Relaxed structures from a DFT study of the fcc Cu(111) / 3 Cl atoms per nm² / fcc Cu(111) junction

They can include metastable forms and reference structures, such as a clean host or a free molecule. Learned potentials proposed many of the starting structures, and made any amorphous part.

One of the parted halves (Cl2Cu57), relaxed in r2SCAN with the first 24 atoms held:
59
Lattice="8.7585 0 0 -4.3793 7.5851 0 0 0 32" pbc="T T F"
Cu 2.92 0 6.5
Cu 7.299 0 6.5
Cu 0.73 1.264 6.5
Cu 5.109 1.264 6.5
Cu -1.46 2.528 6.5
Cu 2.92 2.528 6.5
Cu 0.73 3.793 6.5
Cu 5.109 3.793 6.5
Cu -1.46 5.057 6.5
Cu 2.92 5.057 6.5
Cu -3.649 6.321 6.5
Cu 0.73 6.321 6.5
Cu 1.46 0 8.564
Cu 5.839 0 8.564
Cu -0.73 1.264 8.564
Cu 3.649 1.264 8.564
Cu 1.46 2.528 8.564
Cu 5.839 2.528 8.564
Cu -0.73 3.793 8.564
Cu 3.649 3.793 8.564
Cu -2.92 5.057 8.564
Cu 1.46 5.057 8.564
Cu -0.73 6.321 8.564
Cu 3.649 6.321 8.564
Cu 0.013 0.006 10.615
Cu 2.213 1.265 10.622
Cu 6.578 1.265 10.618
Cu 0.013 2.523 10.615
Cu 4.387 2.537 10.626
Cu -2.184 3.802 10.603
Cu 2.208 3.785 10.632
Cu 0.002 5.05 10.618
Cu 4.381 5.064 10.618
Cu -2.171 6.33 10.632
Cu 2.195 6.313 10.603
Cu 0.007 7.577 10.626
Cu 5.085 1.265 12.646
Cu -1.438 2.552 12.639
Cu 2.941 7.563 12.639
Cu 0.791 1.265 12.688
Cu 0.757 3.8 12.659
Cu 5.103 3.803 12.672
Cu 2.941 5.039 12.716
Cu -1.438 5.075 12.716
Cu -3.623 6.315 12.659
Cu 0.724 6.312 12.672
Cu 2.959 0.005 12.756
Cu 2.96 2.524 12.755
Cu 5.863 0.028 14.596
Cu 7.989 1.265 14.649
Cu 5.864 2.503 14.597
Cu 1.417 0.021 14.694
Cu 1.419 2.507 14.694
Cu -0.758 3.767 14.712
Cu 5.825 4.987 14.668
Cu 1.445 5.129 14.667
Cu 3.62 6.348 14.712
Cl 0.898 3.894 16.494
Cl -3.489 6.22 16.495

One of the parted halves (Cl2Cu69), relaxed in r2SCAN with the first 24 atoms held:
71
Lattice="8.7585 0 0 -4.3793 7.5851 0 0 0 32" pbc="T T F"
Cu 0 0.003 23.138
Cu 4.379 0.003 23.138
Cu 2.189 1.267 23.138
Cu 6.569 1.267 23.138
Cu 0 2.531 23.138
Cu 4.379 2.531 23.138
Cu -2.19 3.795 23.138
Cu 2.189 3.795 23.138
Cu 0 5.059 23.138
Cu 4.379 5.059 23.138
Cu -2.19 6.324 23.138
Cu 2.189 6.324 23.138
Cu 2.919 0.003 25.202
Cu 7.299 0.003 25.202
Cu 0.73 1.267 25.202
Cu 5.109 1.267 25.202
Cu -1.46 2.531 25.202
Cu 2.919 2.531 25.202
Cu 0.73 3.795 25.202
Cu 5.109 3.795 25.202
Cu -1.46 5.059 25.202
Cu 2.919 5.059 25.202
Cu -3.65 6.324 25.202
Cu 0.73 6.324 25.202
Cl -3.535 6.249 13.171
Cl 4.747 1.264 13.44
Cu 5.865 2.553 14.903
Cu 3.607 6.315 14.905
Cu 1.455 7.539 14.899
Cu 1.465 0.06 14.953
Cu -0.721 1.285 15
Cu 1.42 2.553 15.012
Cu -0.7 3.765 14.975
Cu -2.829 5.032 14.955
Cu 1.444 5.029 14.987
Cu 4.344 0.007 16.94
Cu 2.2 1.254 16.948
Cu 4.347 2.527 16.934
Cu 6.542 3.786 16.932
Cu 4.377 5.035 16.933
Cu -0.022 5.093 16.949
Cu 2.191 6.341 16.911
Cu 6.533 1.262 16.972
Cu 0.006 2.529 17.013
Cu 2.212 3.802 16.965
Cu -2.183 6.328 16.962
Cu -4.367 7.57 16.978
Cu 7.293 0.003 19.02
Cu 0.718 1.263 19.046
Cu 5.09 1.268 19.008
Cu 2.901 2.53 19.006
Cu 7.286 2.534 19.017
Cu 0.719 3.806 19.019
Cu 5.096 3.79 19.014
Cu -1.472 5.049 19.012
Cu 2.911 5.072 19.004
Cu 0.727 6.33 18.998
Cu 5.097 6.313 19.025
Cu -1.474 7.583 19.023
Cu 5.833 0.005 21.075
Cu 3.646 1.268 21.075
Cu 8.021 1.268 21.089
Cu 1.459 2.535 21.085
Cu 5.834 2.528 21.077
Cu -0.731 3.794 21.086
Cu 3.644 3.797 21.07
Cu 1.456 5.061 21.076
Cu 5.835 5.057 21.08
Cu -0.727 6.32 21.072
Cu 3.646 6.323 21.087
Cu -2.922 7.584 21.087

One of the parted halves (ClCu60), relaxed in r2SCAN with the first 24 atoms held:
61
Lattice="8.7585 0 0 -4.3793 7.5851 0 0 0 32" pbc="T T F"
Cu 0 0.003 23.138
Cu 4.379 0.003 23.138
Cu 2.189 1.267 23.138
Cu 6.569 1.267 23.138
Cu 0 2.531 23.138
Cu 4.379 2.531 23.138
Cu -2.19 3.795 23.138
Cu 2.189 3.795 23.138
Cu 0 5.059 23.138
Cu 4.379 5.059 23.138
Cu -2.19 6.324 23.138
Cu 2.189 6.324 23.138
Cu 2.919 0.003 25.202
Cu 7.299 0.003 25.202
Cu 0.73 1.267 25.202
Cu 5.109 1.267 25.202
Cu -1.46 2.531 25.202
Cu 2.919 2.531 25.202
Cu 0.73 3.795 25.202
Cu 5.109 3.795 25.202
Cu -1.46 5.059 25.202
Cu 2.919 5.059 25.202
Cu -3.65 6.324 25.202
Cu 0.73 6.324 25.202
Cl 3.633 6.332 15.097
Cu 0.023 0.048 16.914
Cu 4.402 5.017 16.911
Cu 2.132 6.324 16.918
Cu 4.365 0.014 16.99
Cu 2.198 1.27 16.987
Cu 6.545 1.302 17.005
Cu -0.009 2.545 16.986
Cu 4.368 2.519 16.986
Cu -2.179 3.794 16.988
Cu 2.165 3.761 17.003
Cu -0.014 5.05 16.99
Cu -2.155 6.324 17.006
Cu 2.909 0.004 19.036
Cu 0.709 1.247 18.995
Cu 5.101 1.266 19.035
Cu 2.913 2.533 19.035
Cu 7.292 2.53 19.036
Cu 0.723 3.798 19.035
Cu 5.089 3.817 18.994
Cu -1.472 5.06 19.036
Cu 2.915 5.068 18.997
Cu 0.745 6.325 18.998
Cu 5.089 6.324 18.996
Cu 2.915 7.581 18.997
Cu 5.839 0.002 21.08
Cu 3.645 1.266 21.082
Cu 8.023 1.262 21.081
Cu 1.45 2.522 21.07
Cu 5.83 2.541 21.072
Cu -0.735 3.796 21.082
Cu 3.643 3.8 21.081
Cu 1.461 5.061 21.079
Cu 5.832 5.065 21.081
Cu -0.724 6.324 21.07
Cu 3.644 6.324 21.076
Cu -2.928 7.583 21.081

One of the parted halves (Cl2Cu57), relaxed in r2SCAN with the first 24 atoms held:
59
Lattice="8.7585 0 0 -4.3793 7.5851 0 0 0 32" pbc="T T F"
Cu 2.92 0 6.5
Cu 7.299 0 6.5
Cu 0.73 1.264 6.5
Cu 5.109 1.264 6.5
Cu -1.46 2.528 6.5
Cu 2.92 2.528 6.5
Cu 0.73 3.793 6.5
Cu 5.109 3.793 6.5
Cu -1.46 5.057 6.5
Cu 2.92 5.057 6.5
Cu -3.649 6.321 6.5
Cu 0.73 6.321 6.5
Cu 1.46 0 8.564
Cu 5.839 0 8.564
Cu -0.73 1.264 8.564
Cu 3.649 1.264 8.564
Cu 1.46 2.528 8.564
Cu 5.839 2.528 8.564
Cu -0.73 3.793 8.564
Cu 3.649 3.793 8.564
Cu -2.92 5.057 8.564
Cu 1.46 5.057 8.564
Cu -0.73 6.321 8.564
Cu 3.649 6.321 8.564
Cu 4.394 0.001 10.636
Cu 2.211 1.264 10.624
Cu 6.572 1.264 10.598
Cu 0.004 2.534 10.612
Cu 4.395 2.527 10.636
Cu -2.186 3.805 10.613
Cu 2.196 3.779 10.631
Cu 0.005 5.056 10.611
Cu 4.384 5.058 10.611
Cu -2.183 6.334 10.63
Cu 2.194 6.308 10.613
Cu -4.375 7.581 10.612
Cu 0.763 1.265 12.612
Cu 7.288 2.544 12.639
Cu 2.909 7.569 12.64
Cu 2.972 0.008 12.732
Cu 5.115 1.264 12.729
Cu 2.973 2.52 12.732
Cu 0.737 3.81 12.684
Cu 5.107 3.8 12.684
Cu 2.942 5.028 12.688
Cu -1.436 5.085 12.687
Cu 0.727 6.314 12.684
Cu 5.116 6.304 12.683
Cu 1.409 0.039 14.623
Cu -0.718 1.264 14.62
Cu 1.409 2.491 14.623
Cu 5.85 0.02 14.678
Cu 5.849 2.506 14.677
Cu -0.705 3.78 14.707
Cu 1.461 4.975 14.676
Cu -2.915 5.141 14.674
Cu 3.675 6.332 14.707
Cl 6.419 3.879 16.476
Cl 2.043 6.233 16.48

One of the parted halves (Cu60), relaxed in r2SCAN with the first 24 atoms held:
60
Lattice="8.7585 0 0 -4.3793 7.5851 0 0 0 32" pbc="T T F"
Cu 0 0.003 23.138
Cu 4.379 0.003 23.138
Cu 2.189 1.267 23.138
Cu 6.569 1.267 23.138
Cu 0 2.531 23.138
Cu 4.379 2.531 23.138
Cu -2.19 3.795 23.138
Cu 2.189 3.795 23.138
Cu 0 5.059 23.138
Cu 4.379 5.059 23.138
Cu -2.19 6.324 23.138
Cu 2.189 6.324 23.138
Cu 2.919 0.003 25.202
Cu 7.299 0.003 25.202
Cu 0.73 1.267 25.202
Cu 5.109 1.267 25.202
Cu -1.46 2.531 25.202
Cu 2.919 2.531 25.202
Cu 0.73 3.795 25.202
Cu 5.109 3.795 25.202
Cu -1.46 5.059 25.202
Cu 2.919 5.059 25.202
Cu -3.65 6.324 25.202
Cu 0.73 6.324 25.202
Cu 4.375 0.005 16.975
Cu 8.755 0.004 16.976
Cu 2.184 1.269 16.974
Cu 6.565 1.269 16.978
Cu -0.004 2.533 16.976
Cu 4.375 2.532 16.977
Cu -2.193 3.797 16.977
Cu 2.186 3.797 16.976
Cu -0.005 5.062 16.975
Cu 4.377 5.061 16.977
Cu -2.194 6.326 16.976
Cu 2.185 6.325 16.977
Cu 2.908 0.005 19.02
Cu 7.289 0.004 19.022
Cu 0.719 1.268 19.021
Cu 5.098 1.268 19.022
Cu 2.909 2.532 19.021
Cu 7.288 2.533 19.022
Cu 0.719 3.797 19.021
Cu 5.099 3.796 19.021
Cu -1.471 5.061 19.021
Cu 2.909 5.06 19.022
Cu 0.719 6.325 19.021
Cu 5.099 6.325 19.021
Cu 1.454 0.003 21.08
Cu 5.833 0.003 21.08
Cu 3.644 1.267 21.08
Cu 8.024 1.268 21.08
Cu 1.454 2.532 21.079
Cu 5.833 2.532 21.08
Cu -0.735 3.796 21.08
Cu 3.644 3.795 21.08
Cu 1.454 5.06 21.08
Cu 5.834 5.06 21.08
Cu -0.735 6.325 21.08
Cu 3.644 6.324 21.08

One of the parted halves (Cu48), relaxed in r2SCAN with the first 24 atoms held:
48
Lattice="8.7585 0 0 -4.3793 7.5851 0 0 0 32" pbc="T T F"
Cu 2.92 0 6.5
Cu 7.299 0 6.5
Cu 0.73 1.264 6.5
Cu 5.109 1.264 6.5
Cu -1.46 2.528 6.5
Cu 2.92 2.528 6.5
Cu 0.73 3.793 6.5
Cu 5.109 3.793 6.5
Cu -1.46 5.057 6.5
Cu 2.92 5.057 6.5
Cu -3.649 6.321 6.5
Cu 0.73 6.321 6.5
Cu 1.46 0 8.564
Cu 5.839 0 8.564
Cu -0.73 1.264 8.564
Cu 3.649 1.264 8.564
Cu 1.46 2.528 8.564
Cu 5.839 2.528 8.564
Cu -0.73 3.793 8.564
Cu 3.649 3.793 8.564
Cu -2.92 5.057 8.564
Cu 1.46 5.057 8.564
Cu -0.73 6.321 8.564
Cu 3.649 6.321 8.564
Cu 0.008 0 10.613
Cu 4.387 0 10.613
Cu 2.198 1.265 10.613
Cu 6.576 1.265 10.613
Cu 0.007 2.528 10.613
Cu 4.387 2.529 10.613
Cu -2.182 3.793 10.613
Cu 2.198 3.793 10.613
Cu 0.008 5.056 10.613
Cu 4.388 5.057 10.613
Cu -2.181 6.321 10.613
Cu 2.198 6.322 10.613
Cu 2.934 0.001 12.648
Cu 7.313 0 12.649
Cu 0.744 1.265 12.649
Cu 5.123 1.264 12.65
Cu -1.446 2.529 12.65
Cu 2.933 2.529 12.649
Cu 0.744 3.792 12.649
Cu 5.123 3.793 12.649
Cu -1.445 5.057 12.65
Cu 2.933 5.057 12.648
Cu -3.634 6.322 12.649
Cu 0.744 6.321 12.649

One of the parted halves (Cl2Cu69), relaxed in r2SCAN with the first 24 atoms held:
71
Lattice="8.7585 0 0 -4.3793 7.5851 0 0 0 32" pbc="T T F"
Cu 0 0.003 23.138
Cu 4.379 0.003 23.138
Cu 2.189 1.267 23.138
Cu 6.569 1.267 23.138
Cu 0 2.531 23.138
Cu 4.379 2.531 23.138
Cu -2.19 3.795 23.138
Cu 2.189 3.795 23.138
Cu 0 5.059 23.138
Cu 4.379 5.059 23.138
Cu -2.19 6.324 23.138
Cu 2.189 6.324 23.138
Cu 2.919 0.003 25.202
Cu 7.299 0.003 25.202
Cu 0.73 1.267 25.202
Cu 5.109 1.267 25.202
Cu -1.46 2.531 25.202
Cu 2.919 2.531 25.202
Cu 0.73 3.795 25.202
Cu 5.109 3.795 25.202
Cu -1.46 5.059 25.202
Cu 2.919 5.059 25.202
Cu -3.65 6.324 25.202
Cu 0.73 6.324 25.202
Cl 5.503 3.787 13.127
Cl 0.877 3.88 13.178
Cu 5.878 2.466 14.902
Cu -0.737 3.799 14.924
Cu 5.796 5.097 14.924
Cu 5.921 0.006 15.005
Cu -0.713 1.243 14.979
Cu 1.468 2.476 14.951
Cu 1.525 5.129 14.959
Cu 3.664 6.363 14.987
Cu -2.968 7.583 15.024
Cu 4.342 0.01 16.893
Cu 2.208 1.286 16.939
Cu 4.353 2.524 16.904
Cu -2.186 3.798 16.931
Cu -0.012 5.08 16.934
Cu -2.176 6.292 16.924
Cu 0.011 0 17.024
Cu 6.534 1.301 16.969
Cu 0.011 2.552 16.978
Cu 2.207 3.795 16.957
Cu 4.371 5.034 16.956
Cu 2.17 6.303 16.981
Cu 7.284 0.008 19.015
Cu 0.724 1.273 19.036
Cu 5.088 1.262 19.001
Cu 2.911 2.533 19.012
Cu 7.294 2.531 19.027
Cu 0.723 3.808 19.03
Cu 5.103 3.782 18.998
Cu -1.468 5.053 19.016
Cu 2.914 5.065 19.029
Cu 0.709 6.334 19.008
Cu 5.105 6.314 19.032
Cu -1.48 7.582 18.983
Cu 1.459 0.002 21.083
Cu 5.833 0.004 21.076
Cu 3.644 1.262 21.065
Cu 8.027 1.266 21.092
Cu 1.46 2.534 21.085
Cu 5.833 2.526 21.076
Cu -0.733 3.795 21.088
Cu 3.65 3.794 21.078
Cu 1.456 5.066 21.082
Cu 5.835 5.054 21.079
Cu -0.735 6.325 21.073
Cu 3.648 6.328 21.086

One of the parted halves (ClCu57), relaxed in r2SCAN with the first 24 atoms held:
58
Lattice="8.7585 0 0 -4.3793 7.5851 0 0 0 32" pbc="T T F"
Cu 2.92 0 6.5
Cu 7.299 0 6.5
Cu 0.73 1.264 6.5
Cu 5.109 1.264 6.5
Cu -1.46 2.528 6.5
Cu 2.92 2.528 6.5
Cu 0.73 3.793 6.5
Cu 5.109 3.793 6.5
Cu -1.46 5.057 6.5
Cu 2.92 5.057 6.5
Cu -3.649 6.321 6.5
Cu 0.73 6.321 6.5
Cu 1.46 0 8.564
Cu 5.839 0 8.564
Cu -0.73 1.264 8.564
Cu 3.649 1.264 8.564
Cu 1.46 2.528 8.564
Cu 5.839 2.528 8.564
Cu -0.73 3.793 8.564
Cu 3.649 3.793 8.564
Cu -2.92 5.057 8.564
Cu 1.46 5.057 8.564
Cu -0.73 6.321 8.564
Cu 3.649 6.321 8.564
Cu 0.007 0 10.612
Cu 2.21 1.269 10.624
Cu 6.573 1.256 10.614
Cu 0.012 2.523 10.615
Cu 4.39 2.536 10.63
Cu -2.184 3.801 10.603
Cu 2.209 3.785 10.631
Cu 0.002 5.054 10.615
Cu 4.386 5.064 10.621
Cu -2.178 6.335 10.626
Cu 2.192 6.309 10.616
Cu 0.002 7.583 10.628
Cu -1.454 2.53 12.62
Cu 0.752 3.806 12.639
Cu 0.774 1.247 12.667
Cu 5.086 1.262 12.669
Cu 2.966 2.523 12.745
Cu 5.11 3.803 12.688
Cu 2.952 5.034 12.713
Cu -1.45 5.085 12.691
Cu -3.627 6.316 12.678
Cu 0.709 6.327 12.669
Cu 2.939 7.561 12.657
Cu 2.947 0.012 12.758
Cu 5.87 0.001 14.618
Cu 5.889 2.509 14.611
Cu 1.387 2.559 14.637
Cu -0.726 3.779 14.65
Cu 1.421 5.068 14.63
Cu 1.399 0.061 14.705
Cu 8.003 1.289 14.678
Cu 5.869 5.003 14.681
Cu 3.607 6.32 14.732
Cl -3.477 6.233 16.502

One of the parted halves (ClCu60), relaxed in r2SCAN with the first 24 atoms held:
61
Lattice="8.7585 0 0 -4.3793 7.5851 0 0 0 32" pbc="T T F"
Cu 0 0.003 23.138
Cu 4.379 0.003 23.138
Cu 2.189 1.267 23.138
Cu 6.569 1.267 23.138
Cu 0 2.531 23.138
Cu 4.379 2.531 23.138
Cu -2.19 3.795 23.138
Cu 2.189 3.795 23.138
Cu 0 5.059 23.138
Cu 4.379 5.059 23.138
Cu -2.19 6.324 23.138
Cu 2.189 6.324 23.138
Cu 2.919 0.003 25.202
Cu 7.299 0.003 25.202
Cu 0.73 1.267 25.202
Cu 5.109 1.267 25.202
Cu -1.46 2.531 25.202
Cu 2.919 2.531 25.202
Cu 0.73 3.795 25.202
Cu 5.109 3.795 25.202
Cu -1.46 5.059 25.202
Cu 2.919 5.059 25.202
Cu -3.65 6.324 25.202
Cu 0.73 6.324 25.202
Cl 1.435 5.053 15.1
Cu 2.212 3.747 16.916
Cu -0.062 5.057 16.923
Cu 2.212 6.366 16.915
Cu 0.01 0.002 16.989
Cu 4.356 0.035 17.004
Cu 2.179 1.252 16.985
Cu 6.558 1.278 16.987
Cu -0.023 2.495 17.006
Cu 4.386 2.526 16.99
Cu 6.555 3.783 16.993
Cu 4.413 5.058 17.01
Cu -2.204 6.333 16.993
Cu 2.912 0 19.036
Cu 0.722 1.267 19.036
Cu 5.101 1.263 19.036
Cu 2.898 2.549 18.996
Cu 7.291 2.531 19.036
Cu 0.725 3.801 19
Cu 5.097 3.793 19.038
Cu -1.447 5.058 19.001
Cu 2.899 5.057 18.998
Cu 0.725 6.315 18.999
Cu 5.096 6.322 19.038
Cu 2.898 7.565 18.995
Cu 1.454 0.002 21.082
Cu 3.64 1.274 21.072
Cu 8.019 1.256 21.071
Cu 1.452 2.535 21.082
Cu 5.834 2.531 21.083
Cu -0.731 3.795 21.081
Cu 3.641 3.799 21.082
Cu -2.914 5.059 21.072
Cu 1.455 5.059 21.076
Cu -0.729 6.323 21.081
Cu 3.641 6.318 21.082
Cu 1.453 7.581 21.082
